Relaxed surfaces of Cu2AgAsS4 (Pmn21)

Miller indices refer to the conventional cell with roughly a = 7.6 Å, b = 6.7 Å, c = 6.3 Å. A slab's termination, or an adsorbate's site, needn't be the most stable one. Unless it was free, the lattice is the bulk crystal's, which may come from another functional.

A (010) slab (4 Ag, 4 As, 8 Cu and 16 S atoms), relaxed in r2SCAN:
32
Lattice="6.266 0 0 0 7.7254 0 0 0 25.2503" pbc="T T F"
S 0.88 1.782 7.194
S 0.88 5.943 7.194
S 4.116 0 7.773
Cu 2.963 1.856 7.929
Cu 2.963 5.869 7.929
As 0.086 0 8.185
Ag 0.071 3.863 8.41
S 3.805 3.863 8.484
Ag 3.167 0 10.203
S 0.617 0 10.387
As 3.177 3.863 10.63
S 0.957 3.863 10.815
Cu 0.017 1.908 11.501
Cu 0.017 5.817 11.501
S 3.998 2.046 11.606
S 3.998 5.679 11.606
S 0.865 1.817 13.644
S 0.865 5.909 13.644
Cu 3.15 1.954 13.75
Cu 3.15 5.771 13.75
S 4.09 0 14.435
As 0.044 0 14.621
S 3.75 3.863 14.863
Ag 0.034 3.863 15.047
S 0.672 0 16.766
Ag 3.204 0 16.84
As 3.219 3.863 17.065
Cu 6.096 2.007 17.321
Cu 6.096 5.719 17.321
S 0.983 3.863 17.478
S 4.013 2.08 18.057
S 4.013 5.645 18.057

A (110) slab (6 Ag, 6 As, 12 Cu and 24 S atoms), relaxed in r2SCAN:
48
Lattice="6.266 0 0 0 10.0558 0 0 0 28.3038" pbc="T T F"
S 3.642 0.377 7.178
S 0.977 7.849 7.653
Ag 5.964 9.941 7.707
Cu 3.042 8.52 8.176
S 3.973 3.714 8.458
As 3.178 1.705 8.867
S 0.924 1.751 8.899
Cu 6.073 3.631 9.103
S 4.155 7.02 9.305
As 0.112 7.236 9.573
S 0.983 5.239 10.011
Cu 3.266 5.088 10.131
Cu 0.003 0.801 10.749
S 3.995 0.934 10.806
Ag 3.167 8.559 11.1
S 0.639 8.672 11.215
Ag 0.015 4.347 12.209
S 3.773 4.348 12.209
S 0.881 1.974 12.53
Cu 3.15 2.158 12.534
Cu 0.034 7.892 13.285
S 4.013 7.823 13.422
As 3.188 5.794 13.818
S 0.966 5.932 13.962
S 4.099 1.157 14.342
As 0.055 1.294 14.486
S 0.88 9.321 14.881
Cu 3.167 9.252 15.019
Cu 0.017 4.931 15.77
S 4.014 5.114 15.774
S 0.64 2.74 16.094
Ag 3.148 2.741 16.095
S 3.772 8.472 17.089
Ag 0.034 8.585 17.204
S 0.862 6.154 17.498
Cu 3.136 6.287 17.554
Cu 0.133 2 18.173
S 4.116 1.85 18.293
As 3.245 9.909 18.731
S 1.022 0.068 18.998
Cu 2.94 3.457 19.201
S 4.057 5.337 19.405
As 0.045 5.383 19.437
S 0.84 3.374 19.846
Cu 6.175 8.624 20.128
Ag 2.831 7.203 20.597
S 4.11 9.295 20.651
S 0.509 6.711 21.125

A (230) slab (12 Ag, 12 As, 24 Cu and 48 S atoms), relaxed in r2SCAN:
96
Lattice="6.266 0 0 0 26.512 0 0 0 25.7233" pbc="T T F"
S 0.946 8.629 7.141
As 3.151 1.936 7.225
S 3.903 4.062 7.277
S 3.676 11.238 7.274
S 0.879 2.093 7.442
Ag 6.022 10.699 7.742
Cu 3.01 9.166 7.83
Cu 6.022 3.94 7.896
S 4.12 7.426 8.585
S 0.499 25.252 8.829
S 0.962 5.509 8.853
As 0.087 7.587 8.868
Cu 3.232 5.346 8.997
Cu 6.185 0.86 9.067
S 4.02 14.317 9.137
S 3.925 1.144 9.224
As 3.212 12.264 9.158
S 0.952 12.361 9.199
S 0.982 18.712 9.198
S 3.763 21.253 9.33
Ag 2.717 25.504 9.658
Cu 6.119 14.175 9.804
Cu 3.058 19.192 9.868
Ag 6.137 20.836 9.852
Ag 3.162 8.663 10.642
S 4.179 17.479 10.644
S 0.626 8.723 10.755
Cu 0.04 10.978 10.785
Ag 6.257 4.346 10.904
S 4.016 11.11 10.898
As 0.138 17.673 10.933
Cu 0.233 24.616 10.905
S 0.844 1.946 11.014
S 3.748 4.336 10.978
Cu 3.318 15.387 11.027
S 1.02 15.614 10.98
Cu 3.109 2.144 11.071
As 3.24 22.25 11.208
S 4.143 24.284 11.275
S 1.013 22.438 11.365
Cu 0.051 7.6 12.682
S 0.899 11.863 12.732
Ag 3.228 18.702 12.716
S 4.079 0.97 12.782
As 3.182 5.452 12.84
S 4.013 7.529 12.783
Cu 3.184 12.003 12.841
S 0.69 18.791 12.818
As 0.049 1.05 12.883
S 0.946 5.533 12.941
S 3.823 14.224 12.905
Cu 0.051 21.012 12.883
S 0.88 25.485 12.94
Ag 0.095 14.313 13.008
S 4.032 21.151 12.992
Cu 3.184 25.414 13.041
S 1.01 8.731 14.448
S 4.146 10.577 14.358
As 0.107 10.765 14.515
S 0.615 2.167 14.746
Cu 6.242 4.359 14.652
S 3.977 4.557 14.709
S 4.153 17.4 14.743
Cu 0.185 17.628 14.697
Ag 3.124 2.156 14.819
Cu 3.366 8.399 14.819
As 3.271 15.342 14.791
S 0.883 21.905 14.825
Cu 3.173 22.037 14.938
S 3.759 24.292 14.968
S 1.046 15.536 15.079
Ag 0.029 24.352 15.081
Ag 3.004 12.178 15.872
Cu 6.19 13.823 15.856
Cu 2.986 18.84 15.919
Ag 5.85 7.51 16.066
S 0.63 11.762 16.393
S 0.792 5.359 16.499
S 4.115 14.302 16.525
S 4.085 20.654 16.525
S 0.887 18.697 16.586
As 0.079 20.751 16.565
Cu 0.099 1.156 16.727
Cu 3.052 5.643 16.656
S 4.095 0.993 16.87
S 3.632 7.763 16.894
As 3.22 25.428 16.855
S 0.987 25.589 17.138
Cu 2.889 2.562 17.828
Cu 6.143 23.849 17.893
Ag 2.889 22.316 17.982
S 4.012 4.409 18.281
S 0.77 2.441 18.446
S 0.543 21.777 18.449
As 0.018 4.566 18.498
S 4.079 24.385 18.583

A (120) slab (8 Ag, 8 As, 16 Cu and 32 S atoms), relaxed in r2SCAN:
64
Lattice="6.266 0 0 0 16.7381 0 0 0 25.6248" pbc="T T F"
As 3.165 2.447 7.074
S 0.895 2.582 7.313
S 3.923 4.546 7.401
S 0.941 9.137 7.844
Cu 6.046 4.362 7.994
S 3.75 11.637 8.248
S 0.507 15.797 8.272
Cu 3.021 9.534 8.561
Cu 6.201 1.14 8.761
Ag 6.126 11.176 8.755
S 3.937 1.383 8.947
S 0.976 5.804 9.147
S 4.132 7.728 9.132
Ag 2.737 15.919 9.107
Cu 3.248 5.608 9.266
As 0.099 7.868 9.42
As 3.24 12.436 10.219
Cu 0.243 14.841 10.219
S 1.013 12.616 10.421
S 4.152 14.454 10.521
S 0.859 1.961 10.82
Cu 3.128 2.146 10.909
Ag 0.01 4.363 11.029
S 3.76 4.338 11.093
Ag 3.182 8.722 11.319
S 0.644 8.761 11.438
Cu 0.058 10.984 11.738
S 4.031 11.126 11.852
S 0.898 15.482 12.34
S 4.094 0.73 12.433
Cu 3.205 15.376 12.411
As 0.065 0.813 12.548
As 3.198 5.229 13.077
S 0.961 5.312 13.192
Cu 0.072 7.403 13.214
S 4.031 7.298 13.285
S 0.898 11.653 13.773
Cu 3.191 11.796 13.886
S 3.777 14.018 14.187
Ag 0.049 14.058 14.306
S 0.627 1.704 14.532
Ag 3.143 1.678 14.595
Cu 6.261 3.895 14.716
S 3.992 4.08 14.805
S 1.019 8.325 15.104
S 4.145 10.164 15.204
Cu 3.376 7.939 15.406
As 0.107 10.343 15.406
As 3.232 14.911 16.205
Cu 0.115 0.434 16.359
S 4.109 0.237 16.478
Ag 5.87 6.86 16.518
S 0.999 15.052 16.493
S 0.804 4.658 16.678
Cu 3.068 4.901 16.863
Ag 2.993 11.603 16.869
Cu 6.154 13.245 17.064
S 3.64 6.982 17.352
S 0.617 11.142 17.377
Cu 2.913 1.679 17.631
S 4.074 13.642 17.781
S 0.79 1.495 18.224
S 4.028 3.46 18.312
As 0.032 3.594 18.551
